Relaxed structures: MnNi3

Films of MnNi3 with (100) faces were cut to different thicknesses. Each has the bulk's composition, and bare surfaces. The in-plane lattice was held at the bulk's, and all atoms relaxed.

The (100) surface of MnNi3 (I4/mmm), 3.5 Å film, spin-polarized, relaxed in PBEsol:
16
Lattice="14.0342 0 0 0 3.5005 0 0 0 14.7503" pbc="T T F"
Mn 5.173 1.75 6.142
Mn 8.861 1.75 6.142
Ni 7.017 0 6.218
Ni 3.298 0 6.622
Ni 10.736 0 6.622
Ni 0 0 6.932
Ni 1.688 1.75 6.881
Ni 12.346 1.75 6.881
Ni 7.017 1.75 7.818
Ni 5.329 0 7.869
Ni 8.705 0 7.869
Ni 3.719 1.75 8.128
Ni 10.315 1.75 8.128
Ni 0 1.75 8.533
Mn 1.844 0 8.608
Mn 12.19 0 8.608

The (100) surface of MnNi3 (I4/mmm), 3.5 Å film, spin-polarized, relaxed in r2SCAN:
16
Lattice="14.1514 0 0 0 3.5592 0 0 0 14.7503" pbc="T T F"
Mn 5.172 1.78 5.977
Mn 8.98 1.78 5.977
Ni 7.076 0 6.113
Ni 3.257 0 6.674
Ni 10.894 0 6.674
Ni 0 0 7.043
Ni 1.687 1.78 7.007
Ni 12.465 1.78 7.007
Ni 5.389 0 7.744
Ni 8.763 0 7.744
Ni 7.076 1.78 7.707
Ni 3.819 1.78 8.077
Ni 10.333 1.78 8.077
Ni 0 1.78 8.637
Mn 1.904 0 8.773
Mn 12.247 0 8.773

The (100) surface of MnNi3 (I4/mmm), 5.3 Å film, spin-polarized, relaxed in PBEsol:
24
Lattice="14.0342 0 0 0 3.5005 0 0 0 16.5005" pbc="T T F"
Mn 5.256 1.75 6.442
Mn 8.778 1.75 6.442
Ni 0 0 6.552
Ni 3.449 0 6.575
Ni 7.017 0 6.599
Ni 10.585 0 6.575
Ni 1.752 1.75 6.561
Ni 12.282 1.75 6.561
Mn 1.726 0 8.25
Ni 5.227 0 8.25
Ni 8.807 0 8.25
Mn 12.308 0 8.25
Ni 0 1.75 8.25
Ni 3.506 1.75 8.25
Ni 7.017 1.75 8.25
Ni 10.528 1.75 8.25
Ni 0 0 9.949
Ni 3.449 0 9.925
Ni 7.017 0 9.901
Ni 10.585 0 9.925
Ni 1.752 1.75 9.939
Ni 12.282 1.75 9.939
Mn 5.256 1.75 10.059
Mn 8.778 1.75 10.059

The (100) surface of MnNi3 (I4/mmm), 5.3 Å film, spin-polarized, relaxed in r2SCAN:
24
Lattice="14.1514 0 0 0 3.5592 0 0 0 16.5005" pbc="T T F"
Mn 5.267 1.78 6.415
Mn 8.884 1.78 6.415
Ni 0 0 6.463
Ni 1.736 1.78 6.493
Ni 12.415 1.78 6.493
Ni 3.421 0 6.558
Ni 10.731 0 6.558
Ni 7.076 0 6.662
Mn 1.699 0 8.25
Ni 5.227 0 8.25
Ni 8.925 0 8.25
Mn 12.452 0 8.25
Ni 0 1.78 8.25
Ni 3.489 1.78 8.25
Ni 7.076 1.78 8.25
Ni 10.663 1.78 8.25
Ni 7.076 0 9.839
Ni 3.421 0 9.943
Ni 10.731 0 9.943
Ni 0 0 10.038
Ni 1.736 1.78 10.007
Ni 12.415 1.78 10.007
Mn 5.267 1.78 10.086
Mn 8.884 1.78 10.086

The (100) surface of MnNi3 (I4/mmm), 7.0 Å film, spin-polarized, relaxed in PBEsol:
32
Lattice="14.0342 0 0 0 3.5005 0 0 0 18.2508" pbc="T T F"
Mn 5.213 1.75 6.374
Mn 8.821 1.75 6.374
Ni 7.017 0 6.528
Ni 0 0 6.628
Ni 3.405 0 6.577
Ni 10.629 0 6.577
Ni 1.715 1.75 6.608
Ni 12.319 1.75 6.608
Ni 5.237 0 8.161
Ni 8.797 0 8.161
Ni 3.497 1.75 8.248
Ni 7.017 1.75 8.154
Ni 10.537 1.75 8.248
Mn 1.732 0 8.309
Mn 12.303 0 8.309
Ni 0 1.75 8.335
Ni 7.017 0 9.916
Mn 5.285 1.75 9.942
Mn 8.749 1.75 9.942
Ni 3.52 0 10.003
Ni 10.514 0 10.003
Ni 0 0 10.097
Ni 1.78 1.75 10.09
Ni 12.254 1.75 10.09
Ni 5.302 0 11.643
Ni 8.732 0 11.643
Ni 7.017 1.75 11.623
Ni 0 1.75 11.723
Ni 3.612 1.75 11.674
Ni 10.422 1.75 11.674
Mn 1.804 0 11.876
Mn 12.23 0 11.876

The (100) surface of MnNi3 (I4/mmm), 7.0 Å film, spin-polarized, relaxed in r2SCAN:
32
Lattice="14.1514 0 0 0 3.5592 0 0 0 18.2508" pbc="T T F"
Mn 5.204 1.78 6.285
Mn 8.948 1.78 6.285
Ni 7.076 0 6.505
Ni 0 0 6.609
Ni 3.308 0 6.557
Ni 10.844 0 6.557
Ni 1.658 1.78 6.596
Ni 12.494 1.78 6.596
Ni 5.234 0 8.072
Ni 8.917 0 8.072
Ni 7.076 1.78 8.056
Ni 3.487 1.78 8.219
Ni 10.664 1.78 8.219
Mn 1.716 0 8.395
Mn 12.435 0 8.395
Ni 0 1.78 8.398
Ni 7.076 0 9.852
Mn 5.359 1.78 9.856
Mn 8.792 1.78 9.856
Ni 3.588 0 10.032
Ni 10.563 0 10.032
Ni 0 0 10.195
Ni 1.841 1.78 10.179
Ni 12.31 1.78 10.179
Ni 7.076 1.78 11.642
Ni 5.418 0 11.655
Ni 8.733 0 11.655
Ni 0 1.78 11.745
Ni 3.768 1.78 11.694
Ni 10.383 1.78 11.694
Mn 1.872 0 11.966
Mn 12.28 0 11.966

The (100) surface of MnNi3 (I4/mmm), 8.8 Å film, spin-polarized, relaxed in PBEsol:
40
Lattice="14.0342 0 0 0 3.5005 0 0 0 20.001" pbc="T T F"
Mn 5.248 1.75 6.418
Mn 8.786 1.75 6.418
Ni 0 0 6.576
Ni 3.457 0 6.581
Ni 7.017 0 6.577
Ni 10.577 0 6.581
Ni 1.748 1.75 6.572
Ni 12.286 1.75 6.572
Ni 5.253 0 8.223
Ni 8.782 0 8.223
Ni 7.017 1.75 8.227
Mn 1.747 0 8.251
Mn 12.287 0 8.251
Ni 0 1.75 8.258
Ni 3.515 1.75 8.253
Ni 10.519 1.75 8.253
Ni 0 0 10.001
Ni 3.505 0 10.001
Ni 7.017 0 10.001
Ni 10.529 0 10.001
Ni 1.754 1.75 10.001
Mn 5.272 1.75 10.001
Mn 8.762 1.75 10.001
Ni 12.28 1.75 10.001
Ni 0 1.75 11.743
Ni 3.515 1.75 11.748
Ni 10.519 1.75 11.748
Mn 1.747 0 11.75
Ni 5.253 0 11.778
Ni 8.782 0 11.778
Mn 12.287 0 11.75
Ni 7.017 1.75 11.774
Ni 0 0 13.425
Ni 3.457 0 13.42
Ni 7.017 0 13.424
Ni 10.577 0 13.42
Ni 1.748 1.75 13.429
Ni 12.286 1.75 13.429
Mn 5.248 1.75 13.583
Mn 8.786 1.75 13.583

The (100) surface of MnNi3 (I4/mmm), 8.8 Å film, spin-polarized, relaxed in r2SCAN:
40
Lattice="14.1514 0 0 0 3.5592 0 0 0 20.001" pbc="T T F"
Mn 5.286 1.78 6.346
Mn 8.865 1.78 6.346
Ni 0 0 6.474
Ni 3.434 0 6.524
Ni 10.717 0 6.524
Ni 1.751 1.78 6.492
Ni 12.4 1.78 6.492
Ni 7.076 0 6.605
Ni 5.269 0 8.181
Ni 8.883 0 8.181
Ni 0 1.78 8.214
Ni 3.536 1.78 8.2
Ni 7.076 1.78 8.21
Ni 10.615 1.78 8.2
Mn 1.745 0 8.251
Mn 12.406 0 8.251
Ni 0 0 10.001
Ni 3.545 0 10.001
Ni 7.076 0 10.001
Ni 10.606 0 10.001
Ni 1.783 1.78 10.001
Mn 5.314 1.78 10.001
Mn 8.837 1.78 10.001
Ni 12.368 1.78 10.001
Mn 1.745 0 11.75
Ni 5.269 0 11.82
Ni 8.883 0 11.82
Mn 12.406 0 11.75
Ni 0 1.78 11.787
Ni 3.536 1.78 11.801
Ni 7.076 1.78 11.791
Ni 10.615 1.78 11.801
Ni 7.076 0 13.396
Ni 0 0 13.527
Ni 3.434 0 13.477
Ni 10.717 0 13.477
Ni 1.751 1.78 13.509
Ni 12.4 1.78 13.509
Mn 5.286 1.78 13.655
Mn 8.865 1.78 13.655
